Relaxed structures: Pm-3n Nb3Pt(111) on P-62m CaAgP(10-10)

2 cells of Nb3Pt(111) on 3 of CaAgP(10-10), with [10-1] along [1-210]; the film is strained by −0.9% and −4.0% in the plane and +3.4% along its normal. The learned potential PET-MAD placed the film on the substrate, for up to three pairs of terminations. DFT then relaxed up to 6 Å on each side of the interface, with the rest of the substrate held and the rest of the film rigid, and the same atoms of each slab alone.

The interface (36 Ag, 36 Ca, 48 Nb, 36 P and 16 Pt atoms), relaxed in r2SCAN+rVV10:
172
Lattice="0 7.004 0 -12.5185 0 0 0 0 50.4" pbc="T T F"
P -12.516 0.016 7.636
P -8.343 0.016 7.636
P -4.17 0.016 7.636
Ca -8.346 2.828 7.645
Ca -4.174 2.828 7.645
Ca -0.001 2.828 7.645
Ag -10.43 5.462 7.786
Ag -6.258 5.462 7.786
Ag -2.085 5.462 7.786
Ag -10.436 0.912 9.112
Ag -6.263 0.912 9.112
Ag -2.09 0.912 9.112
P -10.432 3.493 9.517
P -6.259 3.493 9.517
P -2.086 3.493 9.517
Ca -8.346 5.591 10.12
Ca -4.173 5.591 10.12
Ca 0 5.591 10.12
Ca -8.346 2.028 11.147
Ca -4.173 2.028 11.147
Ca -0.001 2.028 11.147
P -10.433 7.003 11.657
P -6.26 7.003 11.657
P -2.087 7.003 11.657
Ag -10.432 4.381 12.127
Ag -6.259 4.381 12.127
Ag -2.086 4.381 12.127
Ag -10.432 1.744 13.649
Ag -6.259 1.744 13.649
Ag -2.086 1.744 13.649
P -8.346 3.502 13.649
P -4.173 3.502 13.649
P 0 3.502 13.649
Ca -8.346 6.391 13.649
Ca -4.173 6.391 13.649
Ca 0 6.391 13.649
Ag -10.432 4.381 15.172
Ag -6.259 4.381 15.172
Ag -2.086 4.381 15.172
P -10.432 0 15.671
P -6.259 0 15.671
P -2.086 0 15.671
Ca -8.346 2.057 16.152
Ca -4.173 2.057 16.152
Ca 0 2.057 16.152
Ca -8.346 5.559 17.213
Ca -4.173 5.559 17.213
Ca 0 5.559 17.213
P -10.432 3.502 17.693
P -6.259 3.502 17.693
P -2.086 3.502 17.693
Ag -10.432 0.879 18.192
Ag -6.259 0.879 18.192
Ag -2.086 0.879 18.192
P -8.346 0 19.715
P -4.173 0 19.715
P 0 0 19.715
Ca -8.346 2.889 19.715
Ca -4.173 2.889 19.715
Ca 0 2.889 19.715
Ag -10.432 5.245 19.715
Ag -6.259 5.245 19.715
Ag -2.086 5.245 19.715
Ag -10.432 0.879 21.238
Ag -6.259 0.879 21.238
Ag -2.086 0.879 21.238
P -10.432 3.502 21.737
P -6.259 3.502 21.737
P -2.086 3.502 21.737
Ca -8.346 5.559 22.217
Ca -4.173 5.559 22.217
Ca 0 5.559 22.217
Ca -8.346 2.057 23.278
Ca -4.173 2.057 23.278
Ca 0 2.057 23.278
P -10.432 0 23.759
P -6.259 0 23.759
P -2.086 0 23.759
Ag -10.432 4.381 24.258
Ag -6.259 4.381 24.258
Ag -2.086 4.381 24.258
Ag -10.404 1.736 25.757
Ag -6.278 1.744 25.792
Ag -2.096 1.741 25.789
P -12.514 3.503 25.76
P -8.349 3.499 25.769
Ca -12.499 6.388 25.785
Ca -8.362 6.375 25.783
Ca -4.183 6.41 25.775
P -4.178 3.494 25.859
Ag -6.299 4.4 27.242
Ag -2.054 4.408 27.179
Ag -10.448 4.383 27.32
P -6.294 6.992 27.749
P -2.054 0.041 27.81
P -10.434 6.946 27.767
Ca -12.401 1.993 28.208
Ca -8.418 2.035 28.261
Ca -4.238 1.953 28.391
Ca -4.125 5.479 29.227
Ca -8.273 5.514 29.519
Ca -0.178 5.485 29.529
P -10.459 3.515 29.787
Ag -6.587 0.83 30.246
Ag -1.869 1.117 30.248
P -6.227 3.496 30.178
Ag -10.378 0.557 30.299
P -2.078 3.549 31.191
Nb -11.973 2.492 31.695
Nb -8.776 2.766 31.656
Nb -4.368 1.529 31.827
Nb -10.58 5 31.885
Nb -5.549 5.795 31.94
Nb -2.614 6.124 32.005
Pt -12.444 6.934 32.369
Pt -6.304 3.343 32.682
Nb -6.893 0.628 33.196
Nb -9.853 0.772 33.154
Nb -2.114 1.659 33.174
Nb -0.557 4.246 33.179
Nb -3.636 4.182 33.3
Nb -8.41 5.151 33.347
Pt -10.465 3.326 34.084
Pt -4.231 6.878 34.194
Nb -0.024 1.604 34.726
Nb -1.565 6.036 34.738
Nb -11.03 6.055 34.733
Nb -7.899 2.459 34.759
Nb -4.746 2.462 34.784
Nb -6.311 5.109 34.833
Pt -2.112 3.361 35.575
Pt -8.418 6.876 35.597
Nb -5.839 0.742 36.333
Nb -2.638 0.74 36.321
Nb -10.501 1.595 36.325
Nb -12.061 4.25 36.316
Nb -8.92 4.234 36.31
Nb -4.211 5.085 36.314
Pt -6.33 3.359 37.106
Pt -0.071 6.861 37.106
Nb -8.422 1.614 37.848
Nb -3.74 2.488 37.836
Nb -0.603 2.481 37.842
Nb -2.163 5.116 37.848
Nb -9.999 5.99 37.836
Nb -6.862 5.983 37.842
Pt -10.523 3.36 38.617
Pt -4.264 6.862 38.617
Nb -1.683 0.692 39.383
Nb -11.07 0.76 39.397
Nb -6.315 1.608 39.397
Nb -7.942 4.194 39.383
Nb -4.81 4.262 39.397
Nb -0.056 5.11 39.397
Pt -2.186 3.355 40.052
Pt -8.445 6.857 40.052
Nb -4.19 1.658 40.897
Nb -8.985 2.39 40.907
Nb -12.191 2.533 40.902
Nb -10.449 5.16 40.897
Nb -2.725 5.892 40.907
Nb -5.932 6.035 40.902
Pt -6.384 3.359 41.592
Pt -0.125 6.861 41.592
Nb -10.095 0.581 42.377
Nb -7.015 0.831 42.38
Nb -2.059 1.636 42.384
Nb -3.836 4.083 42.377
Nb -0.756 4.333 42.38
Nb -8.319 5.138 42.384
Pt -10.561 3.365 42.844
Pt -4.302 6.867 42.844

The strained slab of Pm-3n Nb3Pt(111) alone (48 Nb and 16 Pt atoms), relaxed in r2SCAN+rVV10:
64
Lattice="0 7.004 0 -12.5185 0 0 0 0 24" pbc="T T F"
Nb -4.419 1.485 6.517
Nb -11.754 2.356 6.512
Nb -8.881 2.759 6.525
Nb -10.678 4.987 6.517
Nb -5.495 5.858 6.512
Nb -2.622 6.261 6.525
Pt -6.278 3.36 7.171
Pt -0.019 6.862 7.171
Nb -9.908 0.743 7.825
Nb -6.813 0.698 7.838
Nb -2.128 1.635 7.847
Nb -3.649 4.245 7.825
Nb -0.554 4.2 7.838
Nb -8.387 5.137 7.847
Pt -10.466 3.355 8.826
Pt -4.207 6.857 8.826
Nb -0.047 1.606 9.412
Nb -7.865 2.483 9.415
Nb -4.735 2.489 9.4
Nb -6.306 5.108 9.412
Nb -10.994 5.991 9.4
Nb -1.606 5.985 9.415
Pt -2.142 3.364 10.184
Pt -8.401 6.865 10.184
Nb -5.823 0.752 10.948
Nb -10.488 1.571 10.945
Nb -12.082 4.254 10.948
Nb -4.229 5.073 10.945
Nb -2.631 0.745 10.953
Nb -8.891 4.247 10.953
Pt -6.325 3.359 11.736
Pt -0.065 6.861 11.736
Nb -8.416 1.614 12.479
Nb -3.734 2.488 12.466
Nb -0.598 2.481 12.473
Nb -2.157 5.116 12.479
Nb -9.993 5.99 12.466
Nb -6.857 5.983 12.473
Pt -10.517 3.36 13.248
Pt -4.258 6.862 13.248
Nb -1.677 0.692 14.013
Nb -11.064 0.759 14.027
Nb -6.309 1.608 14.027
Nb -7.937 4.194 14.013
Nb -4.805 4.261 14.027
Nb -0.05 5.11 14.027
Pt -2.18 3.355 14.683
Pt -8.44 6.857 14.683
Nb -4.184 1.658 15.527
Nb -8.979 2.39 15.537
Nb -12.186 2.533 15.533
Nb -10.443 5.16 15.527
Nb -2.72 5.892 15.537
Nb -5.927 6.035 15.533
Pt -6.378 3.359 16.222
Pt -0.119 6.861 16.222
Nb -10.089 0.581 17.008
Nb -7.01 0.831 17.011
Nb -2.054 1.636 17.015
Nb -3.83 4.083 17.008
Nb -0.75 4.333 17.011
Nb -8.313 5.138 17.015
Pt -10.555 3.365 17.475
Pt -4.296 6.867 17.475

The interface (36 Ag, 36 Ca, 48 Nb, 36 P and 16 Pt atoms), relaxed in r2SCAN+rVV10:
172
Lattice="0 7.004 0 -12.5185 0 0 0 0 48" pbc="T T F"
P -12.516 0.016 6.54
P -8.343 0.016 6.54
P -4.17 0.016 6.54
Ca -8.346 2.828 6.549
Ca -4.174 2.828 6.549
Ca -0.001 2.828 6.549
Ag -10.43 5.462 6.69
Ag -6.258 5.462 6.69
Ag -2.085 5.462 6.69
Ag -10.436 0.912 8.016
Ag -6.263 0.912 8.016
Ag -2.09 0.912 8.016
P -10.432 3.493 8.42
P -6.259 3.493 8.42
P -2.086 3.493 8.42
Ca -8.346 5.591 9.024
Ca -4.173 5.591 9.024
Ca 0 5.591 9.024
Ca -8.346 2.028 10.051
Ca -4.173 2.028 10.051
Ca -0.001 2.028 10.051
P -10.433 7.003 10.561
P -6.26 7.003 10.561
P -2.087 7.003 10.561
Ag -10.432 4.381 11.03
Ag -6.259 4.381 11.03
Ag -2.086 4.381 11.03
Ag -10.432 1.744 12.553
Ag -6.259 1.744 12.553
Ag -2.086 1.744 12.553
P -8.346 3.502 12.553
P -4.173 3.502 12.553
P 0 3.502 12.553
Ca -8.346 6.391 12.553
Ca -4.173 6.391 12.553
Ca 0 6.391 12.553
Ag -10.432 4.381 14.076
Ag -6.259 4.381 14.076
Ag -2.086 4.381 14.076
P -10.432 0 14.575
P -6.259 0 14.575
P -2.086 0 14.575
Ca -8.346 2.057 15.055
Ca -4.173 2.057 15.055
Ca 0 2.057 15.055
Ca -8.346 5.559 16.117
Ca -4.173 5.559 16.117
Ca 0 5.559 16.117
P -10.432 3.502 16.597
P -6.259 3.502 16.597
P -2.086 3.502 16.597
Ag -10.432 0.879 17.096
Ag -6.259 0.879 17.096
Ag -2.086 0.879 17.096
P -8.346 0 18.619
P -4.173 0 18.619
P 0 0 18.619
Ca -8.346 2.889 18.619
Ca -4.173 2.889 18.619
Ca 0 2.889 18.619
Ag -10.432 5.245 18.619
Ag -6.259 5.245 18.619
Ag -2.086 5.245 18.619
Ag -10.432 0.879 20.142
Ag -6.259 0.879 20.142
Ag -2.086 0.879 20.142
P -10.432 3.502 20.641
P -6.259 3.502 20.641
P -2.086 3.502 20.641
Ca -8.346 5.559 21.121
Ca -4.173 5.559 21.121
Ca 0 5.559 21.121
Ca -8.346 2.057 22.182
Ca -4.173 2.057 22.182
Ca 0 2.057 22.182
P -10.432 0 22.663
P -6.259 0 22.663
P -2.086 0 22.663
Ag -10.432 4.381 23.161
Ag -6.259 4.381 23.161
Ag -2.086 4.381 23.161
P -8.302 3.503 24.638
Ag -6.23 1.728 24.71
Ag -2.149 1.736 24.7
Ag -10.418 1.758 24.672
P -0.03 3.489 24.691
Ca -12.51 6.419 24.67
Ca -8.323 6.396 24.703
Ca -4.227 6.375 24.702
P -4.208 3.47 24.785
Ag -2.091 4.428 26.035
Ag -10.395 4.511 26.028
Ag -6.307 4.367 26.311
P -2.115 6.969 26.624
P -10.425 0.031 26.702
P -6.296 6.951 26.753
Ca -8.276 2.04 27.126
Ca -0.009 1.981 27.206
Ca -4.282 1.949 27.361
Ca -0.014 5.469 28.248
P -10.401 3.447 28.264
Ca -4.093 5.417 28.291
Ca -8.505 5.558 28.536
P -6.316 3.547 28.913
Ag -2.065 0.816 29.002
Ag -6.49 0.698 29.318
Ag -10.233 1.122 29.34
P -2.135 3.465 29.455
Pt -10.593 3.712 30.514
Pt -4.156 0.048 30.611
Nb -4.661 2.838 30.811
Nb -7.795 2.663 30.921
Nb -0.316 1.675 30.999
Nb -6.362 5.188 30.992
Nb -1.529 5.995 31.082
Nb -11.118 6.297 31.175
Pt -8.381 0.077 31.636
Pt -2.197 3.5 31.919
Nb -5.859 0.992 32.438
Nb -10.556 1.764 32.445
Nb -8.921 4.428 32.445
Nb -2.637 0.849 32.611
Nb -12.122 4.433 32.644
Nb -4.311 5.262 32.586
Pt -6.371 3.543 33.286
Pt -0.099 0.028 33.405
Nb -8.459 1.798 33.974
Nb -0.619 2.635 34.047
Nb -3.819 2.652 34.008
Nb -9.97 6.173 33.999
Nb -6.922 6.207 33.959
Nb -2.211 5.285 34.074
Pt -4.333 0.042 34.818
Pt -10.534 3.529 34.806
Nb -11.064 0.91 35.58
Nb -1.727 0.917 35.612
Nb -6.406 1.778 35.582
Nb -7.946 4.415 35.571
Nb -4.824 4.404 35.578
Nb -0.128 5.272 35.605
Pt -8.49 0.032 36.36
Pt -2.231 3.534 36.36
Nb -4.319 1.8 37.105
Nb -12.167 2.653 37.097
Nb -9.014 2.652 37.106
Nb -10.579 5.302 37.105
Nb -5.908 6.155 37.097
Nb -2.755 6.154 37.106
Pt -0.163 0.03 37.848
Pt -6.422 3.532 37.848
Nb -10.104 0.874 38.659
Nb -6.961 0.93 38.659
Nb -2.216 1.78 38.67
Nb -3.844 4.376 38.659
Nb -0.702 4.432 38.659
Nb -8.476 5.282 38.67
Pt -4.351 0.031 39.247
Pt -10.611 3.533 39.247
Nb -0.104 1.747 40.205
Nb -4.955 2.622 40.209
Nb -8.013 2.733 40.19
Nb -6.364 5.249 40.205
Nb -11.214 6.124 40.209
Nb -1.754 6.235 40.19
Pt -8.538 0.047 40.883
Pt -2.279 3.549 40.883
Nb -5.956 0.667 41.539
Nb -3.021 1.035 41.536
Nb -12.216 4.169 41.539
Nb -9.28 4.537 41.536
Nb -10.412 1.892 41.56
Nb -4.152 5.394 41.56

The strained slab of Pm-3n Nb3Pt(111) alone (48 Nb and 16 Pt atoms), relaxed in r2SCAN+rVV10:
64
Lattice="0 7.004 0 -12.5185 0 0 0 0 24" pbc="T T F"
Pt -4.276 0.016 6.526
Pt -10.535 3.518 6.526
Nb -0.277 1.75 6.982
Nb -7.763 2.536 6.983
Nb -4.745 2.841 6.979
Nb -6.536 5.252 6.982
Nb -1.505 6.038 6.983
Nb -11.005 6.342 6.979
Pt -8.457 0.031 7.746
Pt -2.198 3.533 7.747
Nb -2.635 0.875 8.428
Nb -5.861 0.983 8.425
Nb -10.613 1.711 8.447
Nb -8.894 4.377 8.427
Nb -12.121 4.485 8.425
Nb -4.354 5.214 8.447
Pt -0.127 0.023 9.265
Pt -6.386 3.526 9.265
Nb -8.492 1.781 9.95
Nb -3.781 2.635 9.958
Nb -0.647 2.675 9.961
Nb -2.233 5.283 9.95
Nb -10.04 6.136 9.958
Nb -6.907 6.177 9.96
Pt -4.316 0.025 10.715
Pt -10.575 3.527 10.715
Nb -11.091 0.898 11.505
Nb -1.722 0.897 11.507
Nb -6.408 1.765 11.501
Nb -7.982 4.399 11.507
Nb -4.831 4.4 11.505
Nb -0.149 5.267 11.501
Pt -8.506 0.022 12.28
Pt -2.246 3.524 12.28
Nb -4.335 1.791 13.024
Nb -12.183 2.644 13.016
Nb -9.03 2.642 13.025
Nb -10.594 5.293 13.024
Nb -5.924 6.146 13.016
Nb -2.77 6.144 13.025
Pt -0.179 0.021 13.767
Pt -6.438 3.523 13.767
Nb -10.119 0.865 14.578
Nb -6.976 0.92 14.578
Nb -2.232 1.77 14.589
Nb -3.86 4.367 14.578
Nb -0.717 4.422 14.578
Nb -8.491 5.272 14.589
Pt -4.367 0.022 15.166
Pt -10.626 3.524 15.166
Nb -0.12 1.738 16.124
Nb -4.971 2.612 16.128
Nb -8.029 2.724 16.109
Nb -6.379 5.24 16.124
Nb -11.23 6.114 16.128
Nb -1.77 6.226 16.109
Pt -8.553 0.038 16.802
Pt -2.294 3.54 16.802
Nb -5.972 0.658 17.458
Nb -3.037 1.026 17.455
Nb -10.428 1.883 17.479
Nb -12.231 4.16 17.458
Nb -9.296 4.528 17.455
Nb -4.168 5.385 17.479

The interface (36 Ag, 36 Ca, 48 Nb, 36 P and 16 Pt atoms), relaxed in r2SCAN+rVV10:
172
Lattice="0 7.004 0 -12.5185 0 0 0 0 50.4" pbc="T T F"
Ag -10.433 1.207 7.519
Ag -6.261 1.207 7.519
Ag -2.088 1.207 7.519
P -10.432 3.642 7.784
P -6.259 3.642 7.784
P -2.086 3.642 7.784
Ca -8.345 5.488 8.044
Ca -4.172 5.488 8.044
Ca 0.001 5.488 8.044
Ca -8.347 2.212 9.327
Ca -4.175 2.212 9.327
Ca -0.002 2.212 9.327
P -10.433 6.979 9.728
P -6.26 6.979 9.728
P -2.087 6.979 9.728
Ag -10.437 4.417 10.275
Ag -6.264 4.417 10.275
Ag -2.091 4.417 10.275
Ca -8.347 6.405 11.745
Ca -4.174 6.405 11.745
Ca -0.001 6.405 11.745
Ag -10.431 1.753 11.776
Ag -6.259 1.753 11.776
Ag -2.086 1.753 11.776
P -12.517 3.528 11.842
P -8.344 3.528 11.842
P -4.171 3.528 11.842
Ag -10.432 4.381 13.287
Ag -6.259 4.381 13.287
Ag -2.086 4.381 13.287
P -10.432 0 13.786
P -6.259 0 13.786
P -2.086 0 13.786
Ca -8.346 2.057 14.266
Ca -4.173 2.057 14.266
Ca 0 2.057 14.266
Ca -8.346 5.559 15.327
Ca -4.173 5.559 15.327
Ca 0 5.559 15.327
P -10.432 3.502 15.808
P -6.259 3.502 15.808
P -2.086 3.502 15.808
Ag -10.432 0.879 16.307
Ag -6.259 0.879 16.307
Ag -2.086 0.879 16.307
P -8.346 0 17.83
P -4.173 0 17.83
P 0 0 17.83
Ca -8.346 2.889 17.83
Ca -4.173 2.889 17.83
Ca 0 2.889 17.83
Ag -10.432 5.245 17.83
Ag -6.259 5.245 17.83
Ag -2.086 5.245 17.83
Ag -10.432 0.879 19.353
Ag -6.259 0.879 19.353
Ag -2.086 0.879 19.353
P -10.432 3.502 19.852
P -6.259 3.502 19.852
P -2.086 3.502 19.852
Ca -8.346 5.559 20.332
Ca -4.173 5.559 20.332
Ca 0 5.559 20.332
Ca -8.346 2.057 21.393
Ca -4.173 2.057 21.393
Ca 0 2.057 21.393
P -10.432 0 21.873
P -6.259 0 21.873
P -2.086 0 21.873
Ag -10.432 4.381 22.372
Ag -6.259 4.381 22.372
Ag -2.086 4.381 22.372
Ag -10.432 1.744 23.895
Ag -6.259 1.744 23.895
Ag -2.086 1.744 23.895
P -8.346 3.502 23.895
P -4.173 3.502 23.895
P 0 3.502 23.895
Ca -8.346 6.391 23.895
Ca -4.173 6.391 23.895
Ca 0 6.391 23.895
Ag -10.417 4.393 25.361
Ag -6.239 4.399 25.435
Ag -2.115 4.388 25.399
P -10.427 6.994 25.893
P -6.25 6.996 25.965
P -2.097 6.96 25.963
Ca -0.01 2.014 26.346
Ca -4.193 2.034 26.364
Ca -8.305 2.064 26.361
Ca -12.49 5.516 27.416
Ca -8.365 5.586 27.477
Ca -4.191 5.551 27.589
P -2.093 3.357 27.809
P -10.413 3.483 27.765
P -6.282 3.528 27.95
Ag -10.362 0.918 28.384
Ag -6.287 0.864 28.549
Ag -2.196 0.817 28.676
Ag -1.926 4.87 29.748
Ca -12.249 2.834 29.787
Ca -4.329 2.778 29.843
Ca -8.467 3.202 29.831
P -8.412 0.223 29.88
Ag -10.987 5.894 30.269
P -4.173 6.944 30.27
Ag -6.135 5.021 30.691
P -0.151 0.596 31.555
Nb -6.792 1.017 31.789
Nb -9.918 1.371 31.835
Nb -2.162 2.392 31.966
Nb -3.434 5.16 32.038
Nb -8.631 5.842 32.021
Nb -0.429 4.92 32.092
Pt -10.407 3.944 32.442
Pt -4.198 0.693 32.648
Nb -7.749 3.154 33.197
Nb -4.806 3.308 33.28
Nb -0.059 2.364 33.413
Nb -10.996 6.73 33.4
Nb -6.307 5.796 33.452
Nb -1.598 6.74 33.489
Pt -8.362 0.617 34.214
Pt -2.152 4.08 34.289
Nb -5.788 1.493 34.849
Nb -8.958 4.887 34.831
Nb -2.7 1.493 34.913
Nb -10.422 2.36 34.86
Nb -11.983 4.918 34.913
Nb -4.223 5.88 34.919
Pt -0.041 0.589 35.729
Pt -6.329 4.099 35.709
Nb -8.394 2.365 36.436
Nb -3.766 3.227 36.442
Nb -2.14 5.859 36.447
Nb -6.83 6.725 36.417
Nb -0.564 3.217 36.471
Nb -9.96 6.71 36.458
Pt -4.244 0.592 37.234
Pt -10.503 4.094 37.234
Nb -11.035 1.471 37.971
Nb -1.653 1.464 37.964
Nb -6.336 2.338 37.977
Nb -7.913 4.966 37.964
Nb -4.776 4.973 37.971
Nb -0.076 5.84 37.977
Pt -8.437 0.592 38.745
Pt -2.177 4.094 38.745
Nb -4.229 2.343 39.526
Nb -8.983 3.192 39.526
Nb -12.115 3.26 39.511
Nb -10.488 5.845 39.526
Nb -2.724 6.694 39.526
Nb -5.856 6.762 39.511
Pt -0.099 0.597 40.181
Pt -6.359 4.099 40.181
Nb -10.105 1.419 41.031
Nb -6.898 1.562 41.035
Nb -2.103 2.294 41.025
Nb -3.846 4.921 41.031
Nb -0.639 5.064 41.035
Nb -8.362 5.796 41.025
Pt -4.298 0.593 41.721
Pt -10.557 4.095 41.721
Nb -12.491 2.315 42.513
Nb -4.929 3.121 42.509
Nb -8.009 3.371 42.506
Nb -6.232 5.817 42.513
Nb -11.188 6.623 42.509
Nb -1.749 6.873 42.506
Pt -8.474 0.586 42.973
Pt -2.215 4.088 42.973
